Relaxed point defects in MgB12C2 (Pm)

Each is one defect in a periodic cell, named by the atoms that it adds and removes. Nearby atoms may have rearranged, and its site needn't be the most stable one. Unless it was free, the lattice is the bulk crystal's, which may come from another functional.

One B vacancy (B95C16Mg8, charge -3), loosely relaxed in r2SCAN:
119
Lattice="-4.6487 0 -9.4086 -10.7283 0 0.0595 -5.3641 9.413 0.0298" pbc="T T T"
B -10.271 1.473 -9.127
B -15.611 3.213 -9.129
B -10.246 3.187 -9.135
B -15.614 6.217 -9.107
B -10.239 6.168 -9.136
B -15.633 7.933 -9.096
B -10.171 7.901 -9.08
B -15.56 1.503 -9.049
B -11.799 0.881 -8.383
B -6.275 0.914 -8.352
B -11.704 3.778 -8.378
B -6.349 3.796 -8.413
B -17.071 5.624 -8.351
B -11.72 5.603 -8.383
B -17.166 8.525 -8.352
Mg -8.322 0.025 -8.295
Mg -13.764 4.687 -8.306
Mg -8.372 4.683 -8.3
B -11.614 8.519 -8.317
B -9.223 2.332 -7.858
B -7.388 2.316 -7.943
B -12.782 2.396 -7.931
B -14.581 2.503 -7.859
B -9.21 6.945 -7.852
B -18.144 7.028 -7.891
B -12.741 7.064 -7.916
B -14.59 7.074 -7.83
B -10.279 0.899 -7.415
B -10.254 3.764 -7.401
B -10.268 5.534 -7.4
B -15.619 5.635 -7.369
B -10.148 8.333 -7.353
B -15.643 8.513 -7.385
B -15.621 3.849 -7.347
Mg -14.334 0.595 -6.834
B -11.758 1.483 -6.666
B -6.35 1.499 -6.705
B -11.747 3.205 -6.663
B -6.403 3.215 -6.694
B -11.763 6.163 -6.663
B -11.701 7.895 -6.65
B -17.116 6.204 -6.637
B -17.142 7.931 -6.647
B -4.839 2.443 -6.365
B -10.199 2.335 -6.323
B -10.184 6.944 -6.318
B -15.571 7.077 -6.294
C -7.134 0.692 -5.589
C -7.178 4.025 -5.587
C -7.152 5.398 -5.571
C -12.479 0.685 -5.503
C -12.513 4.004 -5.531
C -12.537 5.375 -5.544
C -17.875 8.728 -5.496
C -12.498 8.718 -5.544
B -9.474 2.338 -4.774
B -4.1 2.383 -4.815
B -9.455 7.017 -4.775
B -14.842 7.063 -4.745
B -13.252 1.484 -4.382
B -7.912 1.483 -4.439
B -13.265 3.204 -4.386
B -7.922 3.208 -4.44
B -13.288 6.195 -4.406
B -7.902 6.198 -4.422
B -13.28 7.922 -4.409
B -7.902 7.921 -4.431
B -9.4 0.904 -3.68
B -4.019 0.918 -3.711
B -9.381 3.782 -3.667
B -4.006 3.785 -3.682
Mg -6.061 4.688 -3.698
B -9.37 5.617 -3.653
B -14.768 8.497 -3.651
B -9.385 8.482 -3.684
Mg -11.432 9.41 -3.671
Mg -11.424 4.708 -3.609
B -14.751 5.62 -3.637
B -10.427 2.348 -3.211
B -6.894 2.352 -3.157
B -5.064 2.352 -3.25
B -15.796 7.056 -3.186
B -10.427 7.051 -3.218
B -6.891 7.066 -3.152
B -12.256 2.342 -3.111
B -12.263 7.047 -3.121
B -7.92 0.908 -2.694
B -2.586 0.91 -2.728
B -7.921 3.796 -2.684
B -13.293 5.609 -2.651
B -7.911 5.619 -2.673
B -13.285 8.495 -2.664
B -7.948 8.496 -2.704
Mg -11.251 0.003 -2.643
B -13.282 3.787 -2.638
B -4.068 1.483 -1.977
B -4.054 3.204 -1.974
B -9.399 1.488 -1.927
B -9.422 3.221 -1.95
B -14.79 6.186 -1.917
B -9.414 6.197 -1.943
B -14.768 7.919 -1.902
B -9.428 7.919 -1.946
B -2.497 2.337 -1.616
B -7.858 2.353 -1.604
B -13.226 7.05 -1.573
B -7.857 7.066 -1.591
C -4.848 0.679 -0.862
C -10.218 4.032 -0.851
C -4.837 3.998 -0.866
C -4.841 5.367 -0.868
C -10.155 0.69 -0.77
C -10.204 5.405 -0.839
C -15.516 8.723 -0.755
C -10.21 8.723 -0.832
B -7.161 2.335 -0.051
B -1.755 2.305 -0.078
B -12.529 7.074 -0.02
B -7.107 7.077 -0.044

One B vacancy (B95C16Mg8, charge -2, atomic moments summing to 0.6 μB), loosely relaxed in r2SCAN:
119
Lattice="-4.6487 0 -9.4086 -10.7283 0 0.0595 -5.3641 9.413 0.0298" pbc="T T T"
B -10.265 1.477 -9.123
B -15.599 3.208 -9.12
B -10.231 3.193 -9.125
B -15.621 6.215 -9.111
B -10.243 6.17 -9.142
B -15.635 7.934 -9.099
B -10.203 7.896 -9.13
B -15.53 1.493 -9.046
B -11.794 0.895 -8.381
B -11.688 3.789 -8.369
B -6.338 3.777 -8.404
B -17.075 5.62 -8.352
B -11.72 5.607 -8.381
B -17.163 8.532 -8.353
B -11.677 8.494 -8.361
Mg -8.342 0.045 -8.303
B -6.246 0.877 -8.34
Mg -13.764 4.687 -8.315
Mg -8.363 4.673 -8.309
B -7.363 2.298 -7.924
B -12.766 2.411 -7.925
B -14.564 2.503 -7.854
B -18.142 7.046 -7.897
B -9.205 6.986 -7.869
B -12.764 7.05 -7.924
B -9.213 2.325 -7.847
B -14.601 7.068 -7.833
B -10.28 0.9 -7.407
B -10.237 3.773 -7.387
B -15.626 5.631 -7.37
B -10.262 5.564 -7.395
B -10.266 8.296 -7.43
B -15.643 8.512 -7.381
B -15.614 3.843 -7.341
Mg -14.278 0.592 -6.9
B -11.755 1.49 -6.664
B -6.326 1.482 -6.68
B -11.734 3.214 -6.651
B -6.382 3.204 -6.683
B -11.77 6.166 -6.661
B -11.754 7.89 -6.653
B -17.124 6.201 -6.64
B -17.141 7.931 -6.647
B -4.816 2.427 -6.354
B -10.193 2.335 -6.313
B -10.198 6.981 -6.308
B -15.574 7.072 -6.293
C -7.123 0.692 -5.572
C -7.17 4.018 -5.585
C -7.161 5.392 -5.578
C -12.499 0.686 -5.515
C -12.503 4.008 -5.52
C -12.532 5.377 -5.535
C -17.891 8.727 -5.507
C -12.514 8.723 -5.539
B -9.467 2.335 -4.769
B -4.087 2.385 -4.804
B -9.46 7.037 -4.771
B -14.846 7.058 -4.745
B -13.253 1.487 -4.378
B -7.906 1.483 -4.429
B -13.257 3.205 -4.377
B -7.917 3.207 -4.437
B -13.29 6.195 -4.402
B -7.91 6.198 -4.432
B -13.288 7.92 -4.407
B -7.905 7.922 -4.431
B -9.397 0.904 -3.679
B -4.019 0.924 -3.705
B -9.38 3.781 -3.669
B -4.002 3.787 -3.674
Mg -6.059 4.689 -3.697
B -9.379 5.618 -3.665
B -14.772 8.497 -3.654
B -9.387 8.49 -3.681
Mg -11.423 4.705 -3.584
B -14.751 5.617 -3.635
Mg -11.433 9.411 -3.63
B -10.424 2.346 -3.209
B -6.89 2.354 -3.15
B -5.059 2.356 -3.243
B -15.8 7.052 -3.188
B -10.434 7.055 -3.218
B -6.895 7.063 -3.158
B -12.25 2.34 -3.107
B -12.267 7.052 -3.121
Mg -11.253 0.006 -2.659
B -7.919 0.909 -2.688
B -2.583 0.908 -2.725
B -7.92 3.799 -2.686
B -7.919 5.617 -2.685
B -13.292 8.497 -2.662
B -7.948 8.495 -2.704
B -13.277 3.786 -2.629
B -13.292 5.611 -2.647
B -4.064 1.484 -1.97
B -4.045 3.205 -1.965
B -9.426 6.196 -1.952
B -9.391 1.491 -1.928
B -9.419 3.222 -1.95
B -14.791 6.187 -1.919
B -14.775 7.918 -1.911
B -9.433 7.92 -1.948
B -2.487 2.326 -1.608
B -7.853 2.361 -1.6
B -13.23 7.055 -1.574
B -7.868 7.058 -1.605
C -4.847 0.681 -0.859
C -10.217 4.031 -0.851
C -4.824 4.001 -0.856
C -4.834 5.371 -0.866
C -10.141 0.692 -0.774
C -10.211 5.403 -0.844
C -15.527 8.727 -0.774
C -10.213 8.724 -0.833
B -1.731 2.287 -0.069
B -7.128 7.056 -0.062
B -7.149 2.349 -0.048
B -12.532 7.076 -0.024

One C vacancy (B96C15Mg8, charge +2), loosely relaxed in r2SCAN:
119
Lattice="-4.6487 0 -9.4086 -10.7283 0 0.0595 -5.3641 9.413 0.0298" pbc="T T T"
B -15.603 1.489 -9.094
B -10.233 1.501 -9.105
B -15.612 3.2 -9.085
B -10.236 3.224 -9.112
B -15.604 6.182 -9.089
B -10.25 6.212 -9.103
B -15.602 7.905 -9.075
B -10.246 7.925 -9.11
B -11.706 0.914 -8.362
B -6.357 0.905 -8.402
B -11.71 3.799 -8.352
B -6.356 3.779 -8.387
B -11.715 8.519 -8.353
Mg -13.756 4.693 -8.303
Mg -8.399 4.73 -8.304
B -17.078 5.616 -8.325
B -11.723 5.647 -8.335
B -17.07 8.496 -8.328
Mg -19.105 9.409 -8.272
Mg -13.767 9.399 -8.312
B -12.759 2.349 -7.906
B -7.418 2.333 -7.923
B -18.128 7.068 -7.867
B -12.789 7.088 -7.874
B -14.585 2.344 -7.806
B -9.228 2.354 -7.83
B -14.591 7.056 -7.799
B -9.237 7.085 -7.822
B -10.254 0.908 -7.369
B -4.875 0.898 -7.398
B -10.261 3.81 -7.358
B -10.277 5.638 -7.352
B -10.261 8.528 -7.367
B -15.62 3.788 -7.338
B -15.62 5.604 -7.335
B -15.62 8.498 -7.335
B -6.325 1.523 -6.76
B -6.394 3.215 -6.655
B -11.758 1.488 -6.642
B -11.756 3.221 -6.638
B -17.12 6.191 -6.61
B -11.773 6.234 -6.612
B -17.12 7.922 -6.606
B -11.785 8.033 -6.594
B -10.198 2.342 -6.301
B -4.823 2.339 -6.307
B -15.559 7.061 -6.266
B -10.214 7.089 -6.261
C -7.161 4.013 -5.558
C -7.168 5.384 -5.557
C -12.534 0.683 -5.531
C -12.532 4.029 -5.527
C -12.529 5.403 -5.52
C -17.898 8.724 -5.498
C -12.574 8.93 -5.469
B -9.443 2.301 -4.787
B -4.106 2.349 -4.773
B -14.822 7.071 -4.74
B -9.477 7.062 -4.742
B -7.889 3.16 -4.452
B -7.902 1.411 -4.4
B -13.288 1.486 -4.389
B -13.283 3.212 -4.388
B -13.268 6.222 -4.395
B -7.923 6.193 -4.418
B -7.925 7.918 -4.416
B -13.257 7.995 -4.382
B -9.384 0.883 -3.669
B -4.047 0.908 -3.705
B -9.369 3.751 -3.679
B -4.016 3.798 -3.687
B -9.38 5.6 -3.665
B -9.412 8.493 -3.67
Mg -11.419 4.684 -3.599
Mg -6.054 4.711 -3.633
B -14.737 5.634 -3.629
B -14.756 8.502 -3.61
Mg -16.805 9.406 -3.577
B -10.425 2.328 -3.218
B -6.87 2.305 -3.164
B -5.066 2.35 -3.237
B -10.435 7.045 -3.203
B -15.796 7.07 -3.173
B -12.26 2.34 -3.115
B -12.242 7.071 -3.115
B -6.901 7.06 -3.139
B -7.935 0.889 -2.684
B -2.567 0.902 -2.707
B -7.916 3.765 -2.69
B -7.923 5.596 -2.677
B -7.934 8.501 -2.675
Mg -11.256 9.401 -2.675
B -13.289 3.804 -2.642
B -13.287 5.626 -2.646
B -13.321 8.506 -2.635
B -4.046 1.501 -1.97
B -9.421 3.197 -1.954
B -4.06 3.23 -1.964
B -9.427 1.48 -1.94
B -14.793 6.199 -1.906
B -9.423 6.172 -1.938
B -14.802 7.916 -1.894
B -9.413 7.901 -1.939
B -7.861 2.338 -1.604
B -2.499 2.353 -1.623
B -13.237 7.066 -1.562
B -7.868 7.054 -1.585
C -10.2 0.681 -0.822
C -4.813 0.689 -0.83
C -10.203 4.002 -0.83
C -4.832 4.029 -0.843
C -10.2 5.374 -0.823
C -4.838 5.401 -0.841
C -15.572 8.724 -0.785
C -10.18 8.714 -0.8
B -1.786 2.347 -0.08
B -7.135 2.353 -0.056
B -12.502 7.057 -0.022
B -7.154 7.075 -0.032

One C vacancy (B96C15Mg8, charge +1, atomic moments summing to 0.5 μB), loosely relaxed in r2SCAN:
119
Lattice="-4.6487 0 -9.4086 -10.7283 0 0.0595 -5.3641 9.413 0.0298" pbc="T T T"
B -15.612 1.48 -9.085
B -10.243 1.497 -9.109
B -15.616 3.191 -9.077
B -10.242 3.223 -9.113
B -15.607 6.176 -9.083
B -10.251 6.21 -9.107
B -15.607 7.903 -9.08
B -10.247 7.92 -9.116
B -11.719 0.913 -8.364
B -6.357 0.89 -8.397
B -6.367 3.746 -8.361
B -11.72 8.511 -8.366
B -11.716 3.801 -8.348
Mg -13.767 4.681 -8.269
Mg -8.403 4.719 -8.301
B -17.082 5.599 -8.319
B -11.729 5.654 -8.333
B -17.082 8.487 -8.334
Mg -19.117 9.407 -8.269
Mg -13.759 9.406 -8.255
B -12.769 2.347 -7.899
B -7.422 2.3 -7.903
B -18.133 7.056 -7.869
B -12.786 7.104 -7.872
B -14.602 2.33 -7.794
B -9.235 2.342 -7.831
B -14.599 7.058 -7.801
B -9.238 7.071 -7.825
B -10.271 0.904 -7.373
B -4.89 0.883 -7.402
B -10.265 3.809 -7.355
B -10.253 8.519 -7.372
B -15.641 3.755 -7.317
B -15.629 5.592 -7.327
B -10.277 5.647 -7.348
B -15.635 8.497 -7.343
B -6.409 1.335 -6.629
B -11.764 1.488 -6.64
B -6.413 3.136 -6.634
B -11.759 3.223 -6.635
B -17.124 6.18 -6.607
B -11.777 6.266 -6.606
B -17.128 7.914 -6.611
B -11.772 8.068 -6.598
B -10.203 2.338 -6.299
B -4.85 2.294 -6.294
B -15.567 7.063 -6.27
B -10.215 7.108 -6.264
C -7.162 3.988 -5.554
C -7.166 5.361 -5.557
C -12.531 0.679 -5.527
C -12.531 4.041 -5.528
C -12.526 5.415 -5.526
C -17.896 8.72 -5.497
C -12.505 9.403 -5.503
B -9.439 2.289 -4.784
B -4.101 2.339 -4.775
B -14.805 7.111 -4.755
B -9.467 7.063 -4.744
B -7.876 1.331 -4.448
B -13.279 1.488 -4.385
B -7.886 3.129 -4.448
B -13.281 3.216 -4.391
B -7.918 6.183 -4.421
B -13.251 6.272 -4.42
B -7.915 7.912 -4.413
B -13.239 8.07 -4.419
B -9.387 0.888 -3.659
B -4.028 0.905 -3.698
B -9.366 3.742 -3.68
B -4.011 3.802 -3.695
B -9.376 5.598 -3.666
B -14.731 5.658 -3.652
B -9.392 8.495 -3.666
Mg -11.413 4.69 -3.608
Mg -6.05 4.709 -3.635
B -14.75 8.511 -3.63
Mg -16.797 9.406 -3.572
B -10.423 2.33 -3.215
B -6.873 2.294 -3.166
B -5.06 2.347 -3.234
B -15.787 7.069 -3.186
B -10.424 7.054 -3.203
B -12.254 2.346 -3.114
B -12.238 7.104 -3.136
B -6.891 7.053 -3.142
Mg -11.26 9.408 -2.755
B -7.941 0.888 -2.675
B -2.556 0.905 -2.702
B -7.916 3.754 -2.694
B -13.279 5.648 -2.665
B -7.921 5.589 -2.679
B -7.921 8.496 -2.67
B -13.284 3.813 -2.649
B -13.306 8.512 -2.644
B -4.04 1.499 -1.965
B -4.055 3.232 -1.968
B -9.43 1.48 -1.936
B -9.423 3.196 -1.946
B -14.787 6.204 -1.917
B -9.42 6.17 -1.937
B -14.793 7.921 -1.908
B -9.405 7.901 -1.934
B -7.864 2.334 -1.603
B -2.493 2.357 -1.618
B -7.859 7.044 -1.588
B -13.229 7.065 -1.573
C -10.204 0.678 -0.82
C -4.819 0.687 -0.834
C -10.203 4.001 -0.819
C -4.833 4.028 -0.848
C -10.197 5.373 -0.816
C -4.836 5.399 -0.847
C -15.569 8.722 -0.791
C -10.184 8.715 -0.804
B -1.789 2.335 -0.065
B -7.144 2.355 -0.054
B -12.509 7.046 -0.025
B -7.154 7.067 -0.035

One interstitial B atom (B97C16Mg8, charge +1), loosely relaxed in r2SCAN:
121
Lattice="-4.6487 0 -9.4086 -10.7283 0 0.0595 -5.3641 9.413 0.0298" pbc="T T T"
B -10.259 1.484 -9.152
B -10.307 3.208 -9.188
B -10.309 6.206 -9.19
B -10.26 7.93 -9.153
B -15.592 1.484 -9.101
B -15.518 3.194 -9.058
B -15.518 6.219 -9.06
B -15.591 7.93 -9.101
B -11.883 3.674 -8.485
B -11.882 5.738 -8.487
B -11.717 0.871 -8.384
B -6.353 0.934 -8.418
B -17.047 3.799 -8.381
Mg -8.399 4.706 -8.354
B -17.047 5.614 -8.382
B -17.082 8.478 -8.358
B -11.719 8.542 -8.38
Mg -8.399 0.028 -8.338
Mg -19.127 9.385 -8.278
B -7.4 2.38 -7.983
B -12.808 2.267 -7.915
B -9.26 2.382 -7.887
B -18.129 7.035 -7.922
B -9.26 7.03 -7.89
B -12.808 7.146 -7.914
B -14.6 2.299 -7.791
B -14.599 7.114 -7.792
B -10.344 3.819 -7.478
B -10.343 5.595 -7.479
B -10.265 0.921 -7.397
B -4.909 0.893 -7.408
B -15.646 3.771 -7.365
B -15.645 5.644 -7.367
B -10.266 8.493 -7.396
B -15.638 8.521 -7.348
Mg -13.687 4.707 -7.066
B -11.762 1.475 -6.668
B -6.416 1.492 -6.703
B -11.788 3.207 -6.68
B -6.403 3.215 -6.695
B -11.786 6.204 -6.678
B -11.763 7.937 -6.668
B -17.131 6.199 -6.636
B -17.144 7.922 -6.643
B -4.851 2.339 -6.325
B -10.215 2.391 -6.341
B -10.214 7.023 -6.342
B -15.578 7.074 -6.266
C -7.196 0.689 -5.599
C -7.182 4.022 -5.588
C -7.181 5.393 -5.587
C -12.53 0.683 -5.547
C -12.459 4.019 -5.483
C -12.457 5.394 -5.482
C -17.928 8.726 -5.541
C -12.529 8.732 -5.547
B -9.499 2.389 -4.774
B -4.084 2.36 -4.802
B -9.499 7.029 -4.776
B -14.812 7.054 -4.742
B -7.939 1.5 -4.458
B -7.939 7.916 -4.46
B -13.269 1.497 -4.403
B -13.234 3.217 -4.378
B -7.932 3.224 -4.438
B -13.234 6.198 -4.378
B -7.932 6.191 -4.439
B -13.269 7.917 -4.403
Mg -6.061 0.001 -3.677
B -9.395 0.917 -3.69
B -4.015 0.922 -3.708
B -9.427 3.813 -3.652
B -4.002 3.795 -3.71
Mg -6.052 4.708 -3.678
B -14.73 5.619 -3.651
B -9.428 5.605 -3.655
B -9.394 8.5 -3.692
Mg -11.425 0 -3.65
B -14.742 8.493 -3.646
B -5.06 2.353 -3.26
B -6.884 2.338 -3.187
B -10.439 2.354 -3.211
B -15.788 7.062 -3.2
B -10.439 7.065 -3.212
B -6.885 7.077 -3.189
B -12.247 2.356 -3.118
B -12.247 7.057 -3.118
B -7.924 0.886 -2.725
B -2.556 0.916 -2.726
B -13.289 3.792 -2.67
B -7.903 3.778 -2.701
B -13.288 5.623 -2.671
B -7.904 5.641 -2.703
B -13.284 8.5 -2.664
B -7.924 8.531 -2.726
Mg -11.205 4.706 -2.316
B -9.411 1.465 -1.967
B -4.062 1.492 -1.99
B -4.064 3.216 -1.988
B -9.411 7.953 -1.97
B -9.349 3.172 -1.943
B -14.792 6.198 -1.928
B -9.353 6.246 -1.948
B -14.79 7.924 -1.929
B -7.832 2.283 -1.656
B -7.833 7.134 -1.658
B -2.499 2.354 -1.64
B -13.227 7.06 -1.581
C -4.834 0.689 -0.875
C -4.878 4.02 -0.898
C -4.877 5.394 -0.897
C -10.182 0.681 -0.837
C -15.566 8.725 -0.816
C -10.181 8.734 -0.836
C -9.877 5.489 -0.65
C -9.878 3.929 -0.644
B -7.173 2.254 -0.103
B -1.741 2.366 -0.115
B -8.638 4.707 -0.077
B -12.471 7.049 -0.054
B -7.176 7.16 -0.103

One interstitial B atom (B97C16Mg8, charge -1), loosely relaxed in r2SCAN:
121
Lattice="-4.6487 0 -9.4086 -10.7283 0 0.0595 -5.3641 9.413 0.0298" pbc="T T T"
B -15.6 1.493 -9.058
B -10.251 1.48 -9.091
B -15.608 3.213 -9.066
B -10.248 3.184 -9.084
B -15.608 6.2 -9.066
B -10.242 6.232 -9.072
B -15.599 7.919 -9.058
B -10.247 7.934 -9.086
Mg -8.41 4.704 -8.492
B -6.348 0.917 -8.367
B -6.359 3.786 -8.377
Mg -8.392 0.005 -8.291
B -11.722 0.911 -8.334
B -11.711 3.781 -8.334
Mg -13.755 4.706 -8.279
B -17.088 5.628 -8.317
B -11.71 5.633 -8.335
B -17.076 8.496 -8.305
B -11.72 8.502 -8.331
Mg -19.12 9.409 -8.224
B -12.768 2.349 -7.87
B -7.405 2.348 -7.924
B -18.133 7.069 -7.86
B -12.767 7.067 -7.87
B -9.229 2.337 -7.803
B -14.594 2.356 -7.775
B -14.593 7.056 -7.776
B -9.229 7.077 -7.795
B -4.897 0.916 -7.371
B -10.24 3.795 -7.35
B -10.261 0.902 -7.343
B -15.634 3.802 -7.321
B -15.635 5.612 -7.323
B -10.239 5.619 -7.348
B -15.624 8.5 -7.311
B -10.261 8.514 -7.338
B -6.398 1.494 -6.65
B -6.416 3.219 -6.666
B -11.756 1.486 -6.614
B -11.747 3.22 -6.619
B -17.143 6.196 -6.605
B -11.747 6.195 -6.617
B -17.124 7.92 -6.59
B -11.754 7.927 -6.611
B -10.199 2.346 -6.268
B -4.841 2.364 -6.296
B -10.197 7.067 -6.264
B -15.569 7.051 -6.236
C -7.226 4.019 -5.576
C -7.223 5.394 -5.574
C -12.529 0.68 -5.507
C -7.175 0.692 -5.539
C -12.521 4.021 -5.502
C -12.519 5.393 -5.501
C -17.902 8.72 -5.476
C -12.53 8.733 -5.503
B -4.1 2.359 -4.757
B -9.482 2.347 -4.727
B -14.832 7.051 -4.695
B -9.479 7.061 -4.724
B -13.273 1.488 -4.366
B -7.927 1.494 -4.391
B -13.263 3.206 -4.354
B -7.941 3.218 -4.391
B -13.265 6.206 -4.352
B -7.935 6.19 -4.384
B -13.273 7.925 -4.363
B -7.925 7.917 -4.391
Mg -6.061 4.695 -3.852
B -4.016 0.914 -3.666
Mg -6.061 0.028 -3.618
B -9.396 0.909 -3.633
B -9.424 3.779 -3.629
B -4.001 3.787 -3.649
Mg -11.439 4.708 -3.57
B -14.733 5.621 -3.586
B -9.423 5.632 -3.626
B -14.745 8.498 -3.605
B -9.396 8.5 -3.631
Mg -16.792 9.384 -3.562
B -10.455 2.32 -3.183
B -5.059 2.348 -3.212
B -10.453 7.092 -3.186
B -12.246 2.315 -3.095
B -6.898 2.361 -3.118
B -6.894 7.049 -3.116
B -15.788 7.066 -3.15
B -12.245 7.096 -3.097
B -7.931 0.916 -2.659
B -2.551 0.892 -2.685
B -7.949 3.818 -2.65
B -7.929 8.496 -2.656
B -13.282 3.791 -2.611
B -13.28 5.623 -2.612
B -7.934 5.587 -2.644
B -13.28 8.522 -2.625
B -9.426 1.492 -1.913
B -4.054 1.478 -1.947
B -9.45 3.215 -1.932
B -4.014 3.187 -1.923
B -14.738 6.228 -1.859
B -9.441 6.192 -1.929
B -14.781 7.934 -1.887
B -9.421 7.918 -1.911
B -5.748 4.746 -1.738
B -2.473 2.328 -1.613
B -7.876 2.362 -1.578
B -13.197 7.087 -1.554
B -7.872 7.052 -1.575
C -10.187 0.688 -0.787
C -4.831 0.681 -0.823
C -4.848 3.918 -0.824
C -10.21 4.019 -0.803
C -10.208 5.391 -0.802
C -4.822 5.502 -0.804
C -15.556 8.731 -0.761
C -10.189 8.723 -0.791
B -1.771 2.343 -0.066
B -7.163 2.341 -0.02
B -12.5 7.073 -0.004
B -7.16 7.074 -0.016

One interstitial B atom (B97C16Mg8, charge +2, atomic moments summing to 0.5 μB), loosely relaxed in r2SCAN:
121
Lattice="-4.6487 0 -9.4086 -10.7283 0 0.0595 -5.3641 9.413 0.0298" pbc="T T T"
B -10.248 1.47 -9.151
B -10.265 6.181 -9.151
B -15.618 1.492 -9.115
B -15.596 3.212 -9.094
B -10.263 3.201 -9.141
B -15.578 6.18 -9.077
B -10.251 7.912 -9.148
B -15.523 7.897 -9.048
B -11.716 0.901 -8.387
B -6.371 0.952 -8.427
B -11.75 3.776 -8.391
B -6.354 3.791 -8.414
Mg -8.394 4.689 -8.355
B -17.083 5.62 -8.357
B -11.765 5.578 -8.374
B -17.051 8.491 -8.362
B -11.78 8.504 -8.449
Mg -19.105 9.411 -8.311
B -7.421 2.358 -7.962
B -12.775 2.336 -7.922
B -9.24 2.343 -7.866
B -12.807 6.988 -7.854
B -18.126 7.057 -7.912
B -9.236 7.06 -7.876
B -14.599 2.339 -7.83
B -14.608 7.008 -7.769
Mg -8.27 0.034 -7.463
B -10.292 0.908 -7.401
B -4.904 0.899 -7.435
B -15.658 3.775 -7.365
B -10.266 3.788 -7.4
Mg -13.619 4.645 -7.391
B -10.267 5.609 -7.411
B -10.272 8.514 -7.424
B -15.66 5.596 -7.35
B -15.64 8.475 -7.341
B -11.768 1.48 -6.659
B -6.398 1.489 -6.688
B -6.415 3.211 -6.689
B -11.778 7.912 -6.668
B -11.747 3.204 -6.647
B -17.15 6.186 -6.627
B -11.734 6.177 -6.632
B -17.137 7.911 -6.627
B -10.205 2.348 -6.311
B -4.844 2.337 -6.34
B -10.198 7.082 -6.33
B -15.596 7.035 -6.249
C -7.187 4.011 -5.573
C -7.19 5.382 -5.575
C -12.542 0.681 -5.545
C -7.159 0.684 -5.549
C -12.497 4.01 -5.502
C -12.495 5.381 -5.494
C -17.91 8.723 -5.516
C -12.525 8.716 -5.522
B -9.483 2.344 -4.77
B -4.107 2.345 -4.8
B -9.491 7.077 -4.764
B -14.837 7.043 -4.729
B -13.285 1.488 -4.4
B -7.925 1.493 -4.416
B -13.268 3.212 -4.388
B -7.935 3.209 -4.428
B -13.269 6.183 -4.384
B -7.93 6.189 -4.422
B -13.284 7.903 -4.385
B -7.925 7.915 -4.435
Mg -11.421 0.022 -3.661
B -9.389 0.905 -3.667
B -4.028 0.915 -3.694
B -9.419 3.785 -3.686
B -4.029 3.782 -3.707
Mg -6.064 4.672 -3.668
B -9.43 5.604 -3.693
B -9.401 8.508 -3.655
Mg -6.072 0.032 -3.56
B -14.755 5.61 -3.641
B -14.756 8.487 -3.636
B -10.445 2.341 -3.216
B -5.083 2.35 -3.244
B -10.469 7.049 -3.233
B -15.8 7.05 -3.18
B -6.886 7.05 -3.162
B -6.908 2.349 -3.144
B -12.266 2.352 -3.121
B -12.274 7.049 -3.117
B -7.943 0.902 -2.672
B -2.577 0.928 -2.702
B -13.328 3.787 -2.665
B -7.94 3.781 -2.687
Mg -11.289 4.668 -2.728
B -13.319 5.613 -2.66
B -7.945 5.575 -2.704
B -7.921 8.508 -2.668
B -13.302 8.497 -2.644
B -9.438 1.48 -1.95
B -4.082 1.485 -1.972
B -4.084 3.21 -1.981
B -9.443 6.167 -1.963
B -9.463 7.895 -1.98
B -9.423 3.203 -1.943
B -14.801 6.19 -1.915
B -14.801 7.915 -1.92
B -7.884 7.014 -1.664
B -7.878 2.344 -1.6
B -2.517 2.362 -1.634
B -13.234 7.055 -1.567
C -4.862 4.012 -0.871
C -4.858 5.383 -0.875
C -10.224 0.679 -0.844
C -4.807 0.705 -0.844
C -10.177 4.011 -0.803
C -10.172 5.381 -0.797
C -15.595 8.719 -0.822
C -9.889 8.689 -0.626
B -8.366 8.281 -0.508
B -7.159 2.342 -0.066
B -1.787 2.365 -0.103
B -7.182 7.024 -0.025
B -12.467 7.064 -0.044
